Relaxed point defects in Mo4N3 (Imm2)

Each is one defect in a periodic cell, named by the atoms that it adds and removes. Nearby atoms may have rearranged, and its site needn't be the most stable one. Unless it was free, the lattice is the bulk crystal's, which may come from another functional.

Os in place of one Mo atom (Mo47N36Os), relaxed in r2SCAN:
84
Lattice="0 -7.0982 -7.4926 8.5649 7.0982 0 17.1298 14.1965 14.9853" pbc="T T T"
Mo 1.424 -5.044 -6.213
Mo 5.697 0 -4.871
N 2.852 -2.13 -4.602
N 5.716 -2.122 -4.603
N 8.565 2.127 -4.571
Mo 9.999 3.536 -3.754
N 4.275 0 -3.277
N 7.124 0 -3.264
Mo 2.863 -1.455 -2.463
Mo 5.708 -1.448 -2.452
Mo 5.708 1.448 -2.452
Mo 8.565 1.442 -2.44
Mo 7.139 3.549 -1.143
Mo 9.991 3.549 -1.143
N 10.042 5.642 -0.894
N 4.282 1.418 -0.847
N 7.133 1.421 -0.843
N 9.997 1.421 -0.843
N 12.847 5.68 -0.847
Mo 2.796 0 -0.009
Mo 14.279 7.098 0.003
Os 8.565 7.098 0.165
N 5.713 3.556 0.474
N 8.565 3.564 0.455
N 11.416 3.556 0.474
Mo 4.279 2.111 1.293
Mo 7.139 2.112 1.293
Mo 9.991 2.112 1.293
Mo 7.141 5.044 1.28
Mo 9.989 5.044 1.28
Mo 12.844 4.988 1.293
Mo 11.433 7.098 2.622
Mo 14.277 7.098 2.614
Mo 8.565 7.098 2.682
N 8.565 4.972 2.921
N 11.414 4.976 2.889
N 14.277 4.968 2.891
N 11.414 9.22 2.889
N 14.277 9.228 2.891
N 17.13 9.232 2.903
Mo 7.131 3.563 3.738
Mo 9.999 3.563 3.738
Mo 12.847 10.647 3.76
N 10.006 7.098 4.229
N 12.855 7.098 4.215
N 15.708 7.098 4.215
Mo 14.266 5.643 5.03
Mo 11.422 5.651 5.041
Mo 11.422 8.546 5.041
Mo 14.266 8.554 5.03
Mo 8.565 5.656 5.053
Mo 17.13 8.526 5.056
Mo 15.704 10.647 6.349
Mo 18.556 10.647 6.349
Mo 12.847 10.647 6.37
N 12.848 8.516 6.646
N 15.653 8.554 6.599
N 18.607 8.554 6.599
N 15.698 12.776 6.649
N 18.561 12.776 6.649
N 21.413 12.778 6.646
Mo 14.334 7.098 7.484
Mo 17.13 14.196 7.504
Mo 19.981 14.196 7.496
N 17.13 10.633 7.948
N 14.278 10.64 7.966
N 19.981 10.64 7.966
Mo 12.851 9.209 8.786
Mo 15.706 9.152 8.773
Mo 15.704 12.085 8.785
Mo 18.556 12.085 8.785
Mo 21.416 12.086 8.786
Mo 17.13 14.196 10.116
Mo 19.982 14.196 10.107
N 17.13 12.063 10.396
N 19.982 16.326 10.383
N 22.846 16.319 10.382
Mo 24.261 17.732 11.231
Mo 21.412 17.746 11.252
N 18.551 14.196 11.707
Mo 17.13 12.769 12.549
Mo 19.993 15.652 12.522
Mo 21.412 17.746 13.863
N 24.217 19.839 14.092

Os in place of one N atom (Mo48N35Os), relaxed in r2SCAN:
84
Lattice="0 -7.0982 -7.4926 8.5649 7.0982 0 17.1298 14.1965 14.9853" pbc="T T T"
Mo 1.553 -5.01 -6.336
Mo 5.711 0.014 -4.882
Mo 8.568 0.02 -4.902
N 2.938 -2.074 -4.649
N 5.741 -2.109 -4.609
Os 8.57 2.473 -4.451
Mo 10.407 3.619 -3.567
N 4.282 0.008 -3.28
N 7.133 -0.015 -3.257
Mo 5.715 -1.447 -2.458
Mo 2.885 -1.391 -2.43
Mo 5.693 1.442 -2.435
Mo 8.568 1.362 -2.32
Mo 12.83 3.55 -1.152
Mo 7.151 3.537 -1.066
Mo 9.985 3.537 -1.066
N 4.282 1.426 -0.863
N 12.866 5.672 -0.851
N 7.114 1.398 -0.794
N 10.022 1.399 -0.794
N 9.996 5.682 -0.826
Mo 11.44 7.082 -0.007
Mo 14.28 7.079 -0.003
N 5.72 3.549 0.473
N 8.568 3.546 0.527
N 11.417 3.549 0.473
Mo 4.327 2.1 1.264
Mo 7.155 2.083 1.311
Mo 9.981 2.083 1.311
Mo 7.15 4.994 1.303
Mo 9.986 4.995 1.303
Mo 12.819 5.005 1.271
Mo 11.426 7.112 2.61
Mo 14.268 7.099 2.596
N 14.195 5.024 2.846
N 8.568 4.967 2.915
N 11.394 4.99 2.884
N 11.557 9.225 2.862
N 14.322 9.215 2.891
N 17.133 9.21 2.909
Mo 4.415 3.538 3.694
Mo 12.723 3.54 3.694
Mo 15.727 10.639 3.75
Mo 18.538 10.639 3.749
N 10.003 7.083 4.236
N 12.853 7.106 4.212
N 15.69 7.073 4.217
Mo 8.568 5.64 5.048
Mo 11.42 5.652 5.034
Mo 17.133 8.534 5.024
Mo 14.286 8.555 5.03
Mo 14.251 5.707 5.061
Mo 11.443 8.541 5.057
Mo 15.698 10.653 6.345
Mo 18.567 10.653 6.345
N 12.854 8.524 6.631
N 15.717 8.506 6.608
N 18.548 8.505 6.608
N 21.399 12.771 6.642
N 15.705 12.758 6.651
N 18.561 12.757 6.651
Mo 19.983 14.177 7.489
Mo 22.826 14.18 7.485
Mo 17.134 14.141 7.558
N 17.133 10.599 7.908
N 14.233 10.662 7.931
N 20.032 10.661 7.93
Mo 15.583 9.187 8.65
Mo 12.808 9.199 8.757
Mo 15.694 12.079 8.793
Mo 18.57 12.079 8.793
Mo 21.446 12.103 8.764
Mo 17.133 14.165 10.122
Mo 19.998 14.197 10.089
N 17.131 12.086 10.394
N 19.944 16.314 10.384
N 22.709 16.323 10.355
Mo 23.861 17.815 11.416
N 18.576 14.172 11.709
Mo 17.133 12.723 12.524
Mo 19.98 15.653 12.523
Mo 21.435 17.747 13.833
N 24.269 19.878 14.159
Mo 17.132 14.174 14.953
